Relaxed structures: Fm-3m K2Se(111) on R-3 In6WO12(0001)

3 cells of K2Se(111) on 1 of In6WO12(0001), with [1-21] along [11-20]; the film is strained by +1.5% and +1.5% in the plane and −1.1% along its normal. The learned potential PET-MAD placed the film on the substrate, for up to three pairs of terminations. DFT then relaxed up to 6 Å on each side of the interface, with the rest of the substrate held and the rest of the film rigid, and the same atoms of each slab alone.

The interface (42 In, 30 K, 84 O, 15 Se and 7 W atoms), relaxed in r2SCAN+rVV10:
178
Lattice="9.4966 0 0 -4.7483 8.2243 0 0 0 56" pbc="T T F"
O 0.8 1.418 7.109
O -3.926 6.826 7.106
O 3.121 8.218 7.105
O 4.019 0.945 7.546
O 6.669 3.01 7.546
O 3.556 4.273 7.546
W -0.002 0.002 7.928
In 6.158 1.032 8.015
In 2.56 2.374 8.017
In 5.523 4.821 8.014
In -0.98 3.371 8.454
In 2.317 5.691 8.456
In -1.34 7.387 8.456
O 1.05 3.849 8.602
O -1.943 5.39 8.599
O 0.891 7.212 8.6
O 1.649 0.221 9.22
O 8.487 1.318 9.222
O 4.113 6.69 9.22
O 5.621 1.386 10.094
O 3.136 2.664 10.095
O 5.486 4.176 10.093
O -0.857 3.708 10.62
O 1.967 5.63 10.623
O -1.109 7.113 10.622
In 1.323 3.699 10.935
In -2.208 5.228 10.935
In 0.884 7.524 10.935
W 4.748 2.743 11.177
In 2.179 0.272 11.322
In 8.172 1.753 11.324
In 3.894 6.205 11.322
O 0.847 1.809 11.705
O -3.605 6.588 11.705
O 2.759 8.055 11.705
O 4.088 1.276 12.2
O 6.347 2.902 12.2
O 3.809 4.046 12.2
O 0.939 4.178 13.063
O -1.599 5.322 13.063
O 0.66 6.948 13.063
O 1.984 0.163 13.574
O 8.363 1.636 13.574
O 3.898 6.425 13.574
In 0.864 2.054 13.926
In -3.401 6.449 13.926
In 2.537 7.945 13.926
W 0 5.483 14.123
In 3.885 0.687 14.319
In 6.959 3.021 14.319
In 3.401 4.517 14.319
O 5.882 1.105 14.672
O 2.764 2.578 14.672
O 5.599 4.541 14.672
O -0.66 4.018 15.183
O 1.599 5.644 15.183
O -0.939 6.787 15.183
O 0.66 1.465 16.045
O -3.809 6.92 16.045
O 3.149 8.063 16.045
O 3.898 0.942 16.557
O 6.732 2.905 16.557
O 3.615 4.378 16.557
In 6.096 0.966 16.909
In 2.537 2.462 16.909
In 5.612 4.796 16.909
W 0 0 17.106
In -0.864 3.428 17.302
In 2.211 5.762 17.302
In -1.347 7.258 17.302
O 1.133 3.846 17.654
O -1.984 5.319 17.654
O 0.851 7.283 17.654
O 1.599 0.161 18.166
O 8.558 1.304 18.166
O 4.088 6.759 18.166
O 5.687 1.437 19.028
O 3.149 2.58 19.028
O 5.408 4.207 19.028
O -0.851 3.683 19.54
O 1.984 5.646 19.54
O -1.133 7.119 19.54
In 1.347 3.708 19.892
In -2.211 5.204 19.892
In 0.864 7.537 19.892
W 4.748 2.741 20.088
In 2.211 0.279 20.285
In 8.149 1.775 20.285
In 3.885 6.17 20.285
O 0.851 1.8 20.637
O -3.615 6.588 20.637
O 2.764 8.061 20.637
O 4.088 1.276 21.148
O 6.347 2.902 21.148
O 3.809 4.046 21.148
O 0.956 4.15 22.05
O -1.581 5.391 22.012
O 0.732 6.919 22.013
O 1.987 0.176 22.517
O 8.343 1.653 22.501
O 3.871 6.41 22.491
In -3.469 6.492 22.845
In 0.858 2.078 22.871
In 2.554 7.975 22.856
W -0.029 5.538 23.107
In 3.37 4.513 23.248
In 3.867 0.656 23.292
In 6.938 3.018 23.261
O 5.833 1.141 23.606
O 2.844 2.544 23.626
O 5.589 4.556 23.57
O -0.795 4.075 24.132
O 1.612 5.492 24.18
O -0.779 6.859 24.162
O -3.904 6.971 24.922
O 3.076 8.056 24.922
O 0.61 1.614 24.96
O 6.659 2.924 25.603
O 3.715 4.357 25.642
In 2.466 2.471 25.742
In 5.743 4.929 25.699
In 6.124 0.886 25.751
O 3.927 0.981 25.842
W 9.454 0.001 26.15
In -0.815 3.418 26.186
In 2.206 5.742 26.245
O 1.179 3.853 26.749
O -1.953 5.34 26.744
O 0.94 7.305 26.803
O 8.476 1.361 26.99
In -1.239 7.387 27.034
O 1.525 0.243 27.078
O 3.979 6.833 27.096
K 1.501 2.345 29.005
K 2.294 7.946 29.009
K 6.449 5.012 29.189
Se -1.21 7.776 29.686
Se 3.365 5.016 30.24
Se -1.402 2.464 30.393
K 0.287 5.123 31.139
K 4.942 2.322 31.157
K 4.932 7.844 31.2
K -1.343 7.843 33.425
K -1.371 2.408 33.539
K 3.379 5.095 33.461
Se 4.97 2.376 34.488
Se 0.222 5.118 34.488
Se -4.527 7.859 34.488
K 1.802 2.375 35.558
K -2.947 5.116 35.558
K 1.801 7.858 35.558
K 4.966 2.376 37.775
K 0.218 5.117 37.775
K -4.53 7.859 37.775
Se 1.804 2.376 38.846
Se -2.944 5.118 38.846
Se 1.804 7.859 38.846
K -1.364 2.375 39.916
K 3.384 5.116 39.916
K -1.364 7.858 39.916
K 1.801 2.376 42.133
K -2.948 5.117 42.133
K 1.801 7.859 42.133
Se -1.361 2.376 43.204
Se 3.387 5.118 43.204
Se -1.361 7.859 43.204
K 4.967 2.375 44.275
K 0.219 5.116 44.275
K -4.53 7.858 44.275
K -1.357 2.378 46.474
K 3.392 5.119 46.474
K -1.357 7.861 46.474
Se 4.968 2.376 47.574
Se 0.22 5.117 47.574
Se -4.529 7.859 47.574
K 1.802 2.373 48.608
K -2.947 5.114 48.608
K 1.802 7.855 48.608

The strained slab of Fm-3m K2Se(111) alone (30 K and 15 Se atoms), relaxed in r2SCAN+rVV10:
45
Lattice="9.4966 0 0 -4.7483 8.2243 0 0 0 33.6" pbc="T T F"
K 1.769 2.476 7.041
K 1.768 7.958 7.047
K -2.979 5.215 7.053
Se -1.395 2.469 8.091
Se 3.352 5.213 8.095
Se -1.396 7.955 8.095
K 4.928 2.47 9.184
K 0.191 5.216 9.185
K -4.564 7.956 9.188
K -1.394 2.479 11.395
K 3.356 5.219 11.393
K -1.392 7.961 11.392
Se 4.939 2.478 12.439
Se 0.191 5.22 12.439
Se -4.557 7.961 12.439
K 1.771 2.477 13.509
K -2.978 5.218 13.509
K 1.771 7.96 13.509
K 4.936 2.478 15.726
K 0.187 5.219 15.726
K -4.561 7.961 15.726
Se 1.774 2.478 16.797
Se -2.975 5.22 16.797
Se 1.774 7.961 16.797
K -1.395 2.477 17.867
K 3.354 5.218 17.867
K -1.395 7.96 17.867
K 1.77 2.478 20.084
K -2.978 5.219 20.084
K 1.77 7.961 20.084
Se -1.392 2.478 21.155
Se 3.357 5.22 21.155
Se -1.392 7.961 21.155
K 4.936 2.477 22.226
K 0.188 5.218 22.226
K -4.56 7.96 22.226
K -1.387 2.48 24.426
K 3.361 5.221 24.426
K -1.388 7.963 24.426
Se 4.937 2.478 25.525
Se 0.189 5.22 25.525
Se -4.559 7.961 25.525
K 1.771 2.475 26.559
K -2.977 5.216 26.559
K 1.771 7.958 26.559
